Relaxed crystal structures

Ti3Ge2 (P4/mbm), relaxed in r2SCAN:
{"group": "P4/mbm", "cell": {"a": 6.768, "c": 3.491}, "sites": [["Ti", "2a", 0, 0, 0], ["Ti", "4h", 0.1688, 0.6688, 0.5], ["Ge", "4g", 0.3667, 0.8667, 0]]}

Ti3Ge2 (P4/mbm), relaxed in PBEsol:
{"group": "P4/mbm", "cell": {"a": 6.736, "c": 3.446}, "sites": [["Ti", "2a", 0, 0, 0], ["Ti", "4h", 0.1688, 0.6688, 0.5], ["Ge", "4g", 0.3666, 0.8666, 0]]}

Hf2Ti3Ge4 (P21/c), relaxed in r2SCAN:
{"group": "P2_1/c", "cell": {"a": 6.906, "b": 6.895, "c": 6.746, "beta": 109.99}, "sites": [["Hf", "4e", 0.312, 0.1723, 0.4426], ["Ti", "2a", 0, 0, 0], ["Ti", "4e", 0.2499, 0.6745, 0.2556], ["Ge", "4e", 0.009, 0.1324, 0.6365], ["Ge", "4e", 0.4192, 0.5367, 0.652]]}

Hf2Ti3Ge4 (Pnma), relaxed in r2SCAN:
{"group": "Pnma", "cell": {"a": 6.764, "b": 12.994, "c": 6.868}, "sites": [["Hf", "8d", 0.9903, 0.0938, 0.1755], ["Ti", "4c", 0.3281, 0.25, -0.0033], ["Ti", "8d", 0.654, 0.1257, 0.8331], ["Ge", "4c", 0.187, 0.25, 0.3558], ["Ge", "4c", 0.9566, 0.25, 0.8796], ["Ge", "8d", 0.3152, 0.0406, 0.9589]]}

ErTiSb (I4/mmm), relaxed in r2SCAN:
{"group": "I4/mmm", "cell": {"a": 4.218, "c": 15.664}, "sites": [["Er", "4e", 0, 0, 0.171], ["Ti", "4c", 0, 0.5, 0], ["Sb", "4e", 0, 0, 0.3701]]}

TiSn2 (Fddd), relaxed in r2SCAN:
{"group": "Fddd", "origin": 2, "cell": {"a": 5.68, "b": 9.809, "c": 19.318}, "sites": [["Ti", "16g", 0.125, 0.125, 0.2531], ["Sn", "16f", 0.125, 0.2924, 0.125], ["Sn", "16g", 0.125, 0.125, 0.5313]]}
